Li3Au3HF5 (Cm)

Li3Au3HF5 was derived from LiAuH2 (R-3m; itself a constructed crystal) by replacing 83.3% of the H by F in an ordered pattern.

Method
Our DFT code relaxed the cell in HSE06, with our DFT code's soft PAW datasets, plane waves to 420 eV, Gaussian smearing of 0.02 eV. A copy was also relaxed with r2SCAN (our DFT code) and the machine-learned potential SevenNet-l3i5+D3(BJ).

Computing times, on virtual CPUs of a shared AMD EPYC server
Method | k-points | One run
HSE06 (our DFT code) | 5×5×5 | 1.9 min on 2 CPUs
r2SCAN (our DFT code) | 5×5×5 | 67 s on 1 CPU
r2SCAN+D3(BJ) (GPAW) | 5×5×5 | not given
TASK (VASP) | 5×5×5 | not given
SevenNet-l3i5+D3(BJ) | n/a | under 1 s on 1 CPU
One run is the wall time to compute the 12-atom cell from scratch, at fixed geometry with those k-points, plus any analysis of its bands, orbitals and charges, which differs between methods.

The cell's proportions changed by 44% as it relaxed.

Structure
The crystal is monoclinic, Cm (No. 8), with a = 5.239 Å, b = 9.063 Å, c = 6.479 Å, β = 105.4°. Its sites are F 4b (0.052, 0.332, 0.154), 4b (0.286, 0.343, 0.833), 2a (0.258, 0, 0.842); H 2a (0.095, 0, 0.255); Li 4b (0.177, 0.184, 0.979), 2a (0.624, 0, 0.980); Au 4b (0.165, 0.334, 0.493), 2a (0.164, 0, 0.502). Li has 5 F at 1.89 to 2.03 Å.

Properties
Property | HSE06 | r2SCAN | SevenNet-l3i5+D3(BJ)
Band gap (eV) | 1.86 | 1.08 | n/a
Formation energy (eV/atom) | −1.655 | −1.764 | −1.639
Volume per atom (Å³) | 12.36 | 11.95 | 12.01
Bulk modulus (GPa) | n/a | n/a | 65
Harmonic-mean electron mass (m_e) | n/a | 1.172 | n/a
Shear modulus (GPa) | n/a | n/a | 18

In HSE06 the gap is indirect.

Stability
At 0 K, HSE06 finds no imaginary vibration at the zone centre.